Relaxed point defects in Y2CuGe3 (Fmmm)

Each is one defect in a periodic cell, named by the atoms that it adds and removes. Nearby atoms may have rearranged, and its site needn't be the most stable one. Unless it was free, the lattice is the bulk crystal's, which may come from another functional.

Sn in place of one Y atom (Cu10Ge30SnY19), relaxed in r2SCAN:
60
Lattice="-8.1526 4.1081 7.1097 -4.0763 -8.2162 -7.1097 8.1526 -24.6486 -14.2194" pbc="T T T"
Cu -0.006 -28.75 -16.584
Ge 0.074 -26.777 -15.426
Ge 4.145 -26.611 -15.44
Y 2.016 -24.64 -14.268
Y -1.97 -24.658 -14.203
Y 6.168 -24.687 -14.217
Ge -4.148 -26.65 -13.024
Ge 4.056 -22.695 -13.005
Ge -0.059 -22.502 -13.008
Cu -4.009 -24.68 -11.821
Ge 0.269 -24.618 -11.83
Cu 0.028 -20.537 -11.848
Ge 4.111 -20.546 -11.781
Y -2.033 -22.613 -10.668
Y -2.042 -18.479 -10.662
Y 2.042 -18.501 -10.661
Y 2.063 -22.567 -10.642
Y -2.019 -14.413 -10.644
Ge -0.02 -20.558 -9.545
Cu -4.104 -20.533 -9.486
Ge -4.207 -16.438 -9.526
Cu -0.013 -16.442 -9.475
Ge 4.037 -16.432 -9.546
Ge -3.973 -18.567 -8.324
Ge 0.026 -18.418 -8.33
Ge 0.044 -14.478 -8.311
Ge -3.97 -14.324 -8.294
Ge 4.149 -14.289 -8.33
Y -2.069 -16.457 -7.093
Y -6.041 -16.441 -7.084
Y -1.977 -12.324 -7.106
Y 1.98 -12.321 -7.116
Ge -8.213 -14.463 -5.9
Ge -0.041 -14.482 -5.878
Ge -4.104 -14.299 -5.885
Ge -4.166 -10.361 -5.913
Ge -0.059 -10.183 -5.885
Ge -8.124 -12.338 -4.67
Cu -4.056 -12.319 -4.744
Ge 0.042 -12.332 -4.679
Ge -3.955 -8.233 -4.692
Cu 0.097 -8.213 -4.719
Y -2.043 -14.344 -3.572
Y -6.115 -10.27 -3.561
Y -2.036 -10.312 -3.558
Y -6.123 -6.202 -3.565
Sn -2.034 -5.604 -3.547
Ge -8.175 -8.228 -2.423
Cu -4.184 -8.223 -2.387
Ge -4.331 -4.077 -2.385
Cu -0.056 -4.145 -2.397
Ge -3.968 -6.251 -1.229
Ge -8.1 -6.078 -1.211
Ge 0.045 -2.169 -1.23
Y -10.251 -4.12 -0.026
Y -2.105 -4.131 -0.022
Y -6.085 -4.107 0.054
Ge -8.273 -2.131 1.233
Ge -4.127 -1.981 1.215
Cu -4.048 -0.014 2.38

Sn in place of one Cu atom (Cu9Ge30SnY20), relaxed in r2SCAN:
60
Lattice="-8.1526 4.1081 7.1097 -4.0763 -8.2162 -7.1097 8.1526 -24.6486 -14.2194" pbc="T T T"
Y 2.063 -26.726 -17.777
Cu 0.102 -28.786 -16.584
Ge -0.078 -26.821 -15.437
Ge 4.004 -26.569 -15.444
Y 6.142 -24.641 -14.279
Y -2.013 -24.701 -14.209
Y 1.979 -24.653 -14.195
Ge -4.023 -26.56 -13.033
Ge 4.149 -22.679 -13.005
Ge 0.124 -22.486 -12.936
Cu -4.15 -24.615 -11.856
Ge -0.036 -24.644 -11.775
Cu -0.077 -20.525 -11.804
Ge 4.043 -20.545 -11.772
Y -2.018 -22.56 -10.675
Y 2.057 -22.618 -10.651
Y -2.02 -18.505 -10.676
Y 2.065 -18.48 -10.641
Ge 4.206 -16.498 -9.578
Ge -3.871 -16.426 -9.554
Cu -4.005 -20.499 -9.493
Ge 0.084 -20.543 -9.514
Cu 0.119 -16.41 -9.489
Ge -4.197 -18.538 -8.335
Ge -0.081 -18.38 -8.346
Ge -0.112 -14.457 -8.334
Ge -4.225 -14.323 -8.332
Ge 3.859 -14.525 -8.2
Y -2.087 -16.429 -7.098
Y -1.981 -12.339 -7.134
Y 2.001 -12.323 -7.067
Y -6.032 -16.442 -7.036
Ge 0.1 -14.447 -5.913
Ge -3.963 -14.313 -5.904
Ge -3.998 -10.431 -5.938
Ge 0.103 -10.176 -5.893
Ge -7.996 -14.46 -5.83
Ge -4.205 -8.229 -4.895
Cu -4.157 -12.363 -4.75
Ge -8.226 -12.31 -4.667
Ge -0.053 -12.32 -4.684
Cu -0.126 -8.213 -4.721
Y -6.094 -10.296 -3.56
Y -2.019 -10.296 -3.609
Y -6.093 -6.135 -3.56
Y -2.028 -6.123 -3.603
Ge -3.946 -4.036 -2.462
Ge -8.066 -8.214 -2.428
Cu 0.088 -4.143 -2.369
Sn -3.873 -8.205 -2.32
Ge -8.266 -6.09 -1.207
Ge -0.082 -2.169 -1.242
Ge -4.337 -6.004 -1.084
Y -10.257 -4.113 0.008
Y -2.103 -4.093 0.013
Y -6.102 -4.028 0.032
Ge -8.115 -2.133 1.219
Ge -4.022 -1.96 1.21
Cu -4.085 0.004 2.38
Y -6.107 -2.014 3.543

Sn in place of one Ge atom (Cu10Ge29SnY20), relaxed in r2SCAN:
60
Lattice="-8.1526 4.1081 7.1097 -4.0763 -8.2162 -7.1097 8.1526 -24.6486 -14.2194" pbc="T T T"
Y 2.043 -26.7 -17.771
Cu 0.003 -28.756 -16.597
Ge 0.009 -26.794 -15.433
Ge 4.078 -26.607 -15.432
Y 6.161 -24.649 -14.272
Y 1.99 -24.654 -14.215
Y -1.974 -24.638 -14.224
Ge -4.079 -26.513 -13.052
Ge 4.078 -22.686 -13.002
Ge 0.001 -22.506 -12.988
Cu -4.071 -24.606 -11.826
Ge 0.019 -24.647 -11.798
Cu 0.004 -20.539 -11.841
Ge 4.076 -20.542 -11.793
Y -2.033 -22.592 -10.663
Y 2.048 -22.599 -10.665
Y -2.039 -18.478 -10.666
Y 2.042 -18.486 -10.663
Cu -4.069 -20.536 -9.487
Ge 0.005 -20.538 -9.542
Ge -4.081 -16.429 -9.538
Cu -0.001 -16.419 -9.497
Ge 4.083 -16.442 -9.532
Ge 0.007 -18.384 -8.351
Ge -4.068 -18.569 -8.322
Ge -0.002 -14.462 -8.325
Ge -4.068 -14.29 -8.324
Ge 4.084 -14.319 -8.3
Y -6.051 -16.434 -7.096
Y -2.099 -16.42 -7.12
Y -1.97 -12.332 -7.12
Y 1.982 -12.317 -7.096
Ge -8.148 -14.462 -5.878
Ge 0.004 -14.448 -5.899
Ge -4.072 -14.304 -5.899
Ge -4.071 -10.454 -5.943
Ge 0.002 -10.175 -5.892
Cu -4.07 -12.362 -4.717
Ge -8.161 -12.321 -4.688
Ge 0.01 -12.318 -4.683
Sn -4.072 -8.214 -4.672
Cu -0.027 -8.211 -4.73
Y -6.128 -10.321 -3.53
Y -2.015 -10.319 -3.529
Y -6.129 -6.108 -3.528
Y -2.017 -6.107 -3.529
Ge -8.138 -8.215 -2.428
Ge -4.074 -4.094 -2.421
Cu 0.015 -4.118 -2.388
Cu -4.068 -8.214 -2.244
Ge -4.079 -6.218 -1.19
Ge -8.152 -6.075 -1.212
Ge 0.002 -2.153 -1.242
Y -10.23 -4.104 -0.053
Y -6.059 -4.099 0.005
Y -2.096 -4.113 -0.004
Ge -8.161 -2.142 1.214
Ge -4.066 -1.961 1.215
Cu -4.034 0 2.38
Y -6.11 -2.051 3.549
